Relaxed surfaces of LaSc3KTaAg6O12 (P312)

Miller indices refer to the conventional cell with roughly a = 5.8 Å, c = 12.6 Å. A slab's termination, or an adsorbate's site, needn't be the most stable one. Unless it was free, the lattice is the bulk crystal's, which may come from another functional.

A (11-20) slab (24 Ag, 4 K, 4 La, 48 O, 12 Sc and 4 Ta atoms), relaxed in r2SCAN with the first 34 atoms held:
96
Lattice="10.0939 0 0 0 12.5812 0 0 0 26.9443" pbc="T T F"
Ag 0.014 3.118 11.384
O 0.085 5.184 11.516
Sc 1.682 0 12.015
La 5.047 0 12.015
Sc 8.412 0 12.015
Ta 1.682 6.291 12.015
K 5.047 6.291 12.015
Sc 8.412 6.291 12.015
O 0.085 7.397 12.514
Ag 0.014 9.464 12.646
O 10.092 11.526 12.78
O 2.913 7.397 13.149
Ag 3.063 9.464 13.144
O 3.186 11.526 13.091
O 6.909 11.526 13.088
Ag 7.017 9.464 13.169
O 7.095 7.397 13.297
O 2.048 5.184 13.648
Ag 1.97 3.118 13.775
Ag 8.11 3.118 13.8
O 7.96 5.184 13.796
O 1.862 1.055 13.856
O 8.233 1.055 13.853
O 5.045 1.055 14.164
Ag 5.061 3.118 14.298
O 5.132 5.184 14.43
La 0 0 14.929
Sc 3.365 0 14.929
Sc 6.729 0 14.929
K 0 6.291 14.929
Sc 3.365 6.291 14.929
Ta 6.729 6.291 14.929
O 5.132 7.397 15.428
Ag 5.061 9.464 15.56
O 7.733 5.474 7.948
O 2.222 5.274 8.033
Ag 2.094 3.224 8.126
Ag 7.915 3.31 8.108
O 1.924 1.138 8.177
O 8.167 1.229 8.219
O 5.043 0.991 8.315
Ag 5.02 2.987 8.65
K 0.021 6.422 8.633
La -0.001 0.223 8.951
O 5.12 4.97 9.11
Sc 3.387 0.198 9.154
Sc 6.702 0.222 9.153
Sc 3.387 6.095 9.249
Ta 6.675 6.112 9.31
O 5.223 7.441 9.253
Ag 5.119 9.476 9.678
O 5.051 11.526 9.866
O 1.843 11.559 10.084
O 8.248 11.566 10.069
O 7.93 7.382 10.216
Ag 2.003 9.492 10.317
Ag 8.075 9.492 10.287
O 2.074 7.39 10.377
O 7.092 5.142 10.933
O 3.201 1.056 10.996
O 6.892 1.052 11.005
Ag 3.084 3.11 10.982
Ag 7.004 3.092 10.995
O 2.957 5.159 11.037
O 10.09 1.046 11.174
O 5.043 11.535 15.77
O 8.004 7.422 15.908
Ag 1.957 9.489 15.949
O 1.845 11.529 15.939
O 8.248 11.525 15.949
O 2.045 7.439 16.011
Ag 8.13 9.471 15.963
Ag 7.05 3.09 16.627
O 7.121 5.191 16.567
Ag 3.028 3.09 16.657
O 2.883 5.199 16.729
O 3.201 1.015 16.876
O 6.89 1.023 16.86
O 0.004 1.055 17.079
Ag 0.072 3.105 17.267
Ta 1.628 6.469 17.634
O 0.176 5.14 17.691
Sc 8.434 6.486 17.695
O 0.073 7.611 17.834
Sc 1.656 12.359 17.791
Sc 8.434 12.383 17.79
La 5.046 12.358 17.993
K 5.068 6.159 18.311
Ag 10.067 9.594 18.295
O 10.09 11.59 18.629
O 3.12 11.352 18.725
Ag 2.869 9.271 18.837
Ag 7.141 9.357 18.819
O 6.971 11.443 18.767
O 7.269 7.307 18.911
O 2.686 7.107 18.996

A (2-1-12) slab (24 Ag, 4 K, 4 La, 48 O, 12 Sc and 4 Ta atoms), relaxed in r2SCAN with the first 40 atoms held:
96
Lattice="10.0939 0 0 0 13.8653 0 0 0 25.8728" pbc="T T F"
O 1.862 10.375 11.084
O 8.233 10.376 11.082
Ag 8.11 5.663 11.329
Ag 1.97 5.653 11.351
O 5.045 10.245 11.364
Ta 1.682 2.034 11.614
K 5.047 2.034 11.614
Sc 8.412 2.034 11.614
La 0 8.967 11.614
Sc 3.365 8.967 11.614
Sc 6.729 8.967 11.614
O 5.045 7.688 11.865
Ag 1.97 12.28 11.878
Ag 8.11 12.27 11.9
O 1.862 7.558 12.145
O 8.233 7.557 12.147
Ag 5.061 12.061 12.352
O 0.085 2.828 12.532
O 2.048 0.344 12.631
O 7.96 0.281 12.765
O 2.913 2.562 13.108
O 7.095 2.499 13.242
O 5.132 0.015 13.34
Ag 0.014 4.648 13.521
O 3.186 9.151 13.726
O 6.909 9.15 13.728
Ag 3.063 4.438 13.973
Ag 7.017 4.428 13.995
O 10.092 9.021 14.008
K 0 0.809 14.258
Sc 3.365 0.809 14.258
Ta 6.729 0.809 14.258
Sc 1.682 7.742 14.258
La 5.047 7.742 14.258
Sc 8.412 7.742 14.258
O 10.092 6.463 14.509
Ag 3.063 11.045 14.544
Ag 7.017 11.056 14.522
O 3.186 6.332 14.791
O 6.909 6.333 14.789
O 5.126 2.756 8.06
O 7.488 4.64 8.11
O 2.447 4.848 8.243
O 3.164 11.51 8.53
O 6.958 11.488 8.504
K 10.066 3.495 8.747
Ag 7.246 6.691 8.808
Ag 2.92 6.762 8.828
O 0.003 11.46 8.84
La 5.056 10.298 8.907
Sc 3.438 3.425 9.093
Ta 6.554 3.364 9.097
Sc 1.651 10.322 9.081
Sc 8.462 10.303 9.076
Ag 0.174 6.726 9.217
O 0.006 8.894 9.202
Ag 7.119 13.462 9.152
Ag 3.016 13.436 9.319
O 6.931 8.717 9.434
O 3.203 8.764 9.442
O 7.213 1.62 9.727
Ag 0.013 13.304 9.741
O 2.876 1.536 10.058
O 5.101 4.065 10.176
O 0.078 1.31 10.632
O 2.049 3.725 10.718
O 7.897 3.768 10.677
Ag 5.067 5.884 11.026
Ag 0.02 10.824 14.847
O 5.125 1.533 15.241
O 2.85 12.941 15.196
O 7.096 12.983 15.155
O 0.054 12.643 15.697
O 7.923 1.307 15.815
O 2.166 1.223 16.146
Ag 5.06 3.404 16.131
O 8.25 7.944 16.431
O 1.884 7.991 16.438
Ag 8.063 3.272 16.554
Ag 2.072 3.246 16.721
O 5.053 7.815 16.671
Ag 5.221 9.982 16.656
Sc 3.415 6.405 16.797
Sc 6.698 6.386 16.792
Ta 1.507 13.344 16.776
Sc 8.485 13.283 16.779
O 5.05 5.248 17.033
La 0.009 6.411 16.966
Ag 7.967 9.946 17.045
Ag 2.199 10.018 17.065
K 5.02 13.213 17.126
O 8.211 5.198 17.342
O 1.911 5.22 17.369
O 7.494 11.86 17.63
O 0.079 0.087 17.812
O 2.441 12.069 17.763

A (10-10) slab (18 Ag, 3 K, 3 La, 36 O, 9 Sc and 3 Ta atoms), relaxed in r2SCAN with the first 24 atoms held:
72
Lattice="5.8277 0 0 0 12.5812 0 0 0 29.1" pbc="T T F"
Sc 0 0 12.867
Sc 0 6.291 12.867
O 1.838 1.055 13.045
O 3.99 11.526 13.045
Ag 1.785 3.118 13.169
Ag 4.043 9.464 13.169
O 1.78 5.184 13.319
O 4.047 7.397 13.319
O 4.546 5.184 14.183
O 1.281 7.397 14.183
Ag 4.674 3.118 14.262
Ag 1.154 9.464 14.262
O 4.754 1.055 14.37
O 1.073 11.526 14.37
Sc 2.914 0 14.549
Ta 2.914 6.291 14.549
O 2.415 5.184 16.146
O 3.413 7.397 16.146
La 0 0 16.232
O 2.149 1.055 16.233
Ag 2.283 3.118 16.217
K 0 6.291 16.232
Ag 3.545 9.464 16.217
O 3.679 11.526 16.233
O 4.628 1.073 7.935
O 1.199 11.509 7.935
Sc 2.914 0 7.992
Ag 4.687 3.117 8.184
O 4.673 5.23 8.208
Sc 2.914 6.291 8.208
O 1.155 7.352 8.208
Ag 1.141 9.465 8.184
Sc 0 0 9.298
O 1.86 1.067 9.285
O 1.701 5.182 9.291
O 4.126 7.399 9.291
O 3.968 11.514 9.285
Ag 1.812 3.114 9.43
Ag 4.016 9.467 9.43
Ta 0 6.291 9.507
O 5.31 5.173 11.019
O 0.517 7.408 11.019
O 5.064 1.031 11.097
O 0.764 11.551 11.097
Ag 5.163 3.089 11.183
Ag 0.665 9.493 11.183
La 2.914 0 11.252
K 2.914 6.291 11.34
Sc 2.914 0 17.977
O 4.751 1.044 18.044
Sc 2.914 6.291 18.001
O 1.077 11.537 18.044
Ag 4.734 3.146 18.085
Ag 1.094 9.435 18.085
O 4.714 5.215 18.202
O 1.114 7.366 18.202
O 1.708 5.207 19.325
O 4.119 7.375 19.325
Ag 1.835 3.137 19.372
Ag 3.993 9.444 19.372
O 1.906 1.045 19.537
O 3.922 11.536 19.537
Ta 0 6.291 19.645
Sc 0 0 19.663
Ag 5.02 3.097 20.988
O 5.202 5.109 20.977
O 0.625 7.473 20.977
Ag 0.808 9.485 20.988
O 4.876 1.078 21.12
O 0.952 11.504 21.12
La 2.914 0 21.351
K 2.914 6.291 21.569

A (2-1-11) slab (24 Ag, 4 K, 4 La, 48 O, 12 Sc and 4 Ta atoms), relaxed in r2SCAN with the first 33 atoms held:
96
Lattice="10.0939 0 0 5.0469 12.9142 0 0 0 27.7393" pbc="T T F"
Sc 3.365 4.813 12.013
Ta 6.729 4.813 12.013
K 10.094 4.813 12.013
O 8.233 12.213 12.622
O 11.956 12.212 12.624
O 5.132 5.779 12.748
O 5.045 12.142 12.925
Ag 3.063 1.32 13.035
Ag 7.017 1.325 13.011
Ag 5.061 7.762 13.343
O 7.095 3.367 13.353
O 7.96 5.636 13.366
Sc 6.729 10.942 13.432
La 10.094 10.942 13.432
Sc 13.458 10.942 13.432
Ag 10.108 1.207 13.52
O 2.913 3.334 13.497
O 12.142 5.602 13.511
Ag 8.11 7.65 13.828
Ag 12.064 7.644 13.852
O 5.045 9.741 13.939
O 10.179 3.19 14.115
O 8.233 9.671 14.242
O 11.956 9.672 14.239
Ta 1.682 4.156 14.851
K 5.047 4.156 14.851
Sc 8.412 4.156 14.851
O 6.909 11.555 15.463
O 13.28 11.555 15.461
O 10.179 5.122 15.587
O 10.092 11.485 15.764
Ag 1.97 0.668 15.85
Ag 8.11 0.662 15.874
O 2.609 5.576 7.921
O 10.096 4.355 8.633
K 4.834 6.087 9.057
Ta 11.664 5.265 9.324
Sc 8.602 5.325 9.421
O 6.975 12.701 9.732
O 13.24 12.786 9.802
O 10.129 6.488 9.935
Ag 2.096 1.796 10.143
O 10.096 12.866 10.206
Ag 8.109 1.872 10.293
O 2.172 3.845 10.493
La 5.054 11.746 10.525
O 7.087 6.239 10.558
Ag 5.08 1.93 10.685
O 8.036 3.932 10.718
O 2.732 6.29 10.671
Ag 10.098 8.427 10.653
Sc 8.464 11.768 10.664
Sc 11.741 11.791 10.667
O 10.1 10.431 11.035
O 5.171 3.944 11.149
Ag 7.042 8.293 11.093
Ag 13.035 8.318 11.134
O 6.9 10.346 11.346
O 13.297 10.367 11.331
Ag 5.132 0.644 16.057
O 2.97 5.047 16.052
O 2.024 2.723 16.201
O 7.048 4.891 16.17
O 8.057 2.661 16.288
Ag 10.103 7.074 16.267
La 5.058 10.281 16.255
Sc 8.438 10.256 16.352
Sc 11.734 10.292 16.356
Ag 6.975 6.912 16.595
Ag 3.097 7.021 16.602
O 5.037 2.503 16.844
O 10.091 9.067 16.906
O 6.905 8.974 17.02
O 13.28 9.04 17.017
Sc 3.434 3.746 17.577
Ta 6.798 3.48 17.735
K 10.148 3.341 18.128
Ag 14.421 12.801 18.237
Ag 8.791 12.879 18.214
O 5.207 4.472 18.32
O 8.258 10.818 18.382
O 11.861 10.804 18.417
O 5.02 10.817 18.626
Ag 11.748 12.854 18.588
O 7.049 1.906 18.757
O 7.96 4.48 18.78
Ag 5.08 6.423 18.928
O 2.246 4.226 18.974
Sc 6.671 9.447 19.006
Sc 13.49 9.377 19.009
Ag 12.208 6.23 19.349
Ag 8.037 6.441 19.348
La 10.084 9.339 19.301
O 5.042 8.385 19.498
O 12.023 8.275 19.78
O 8.111 8.425 19.922
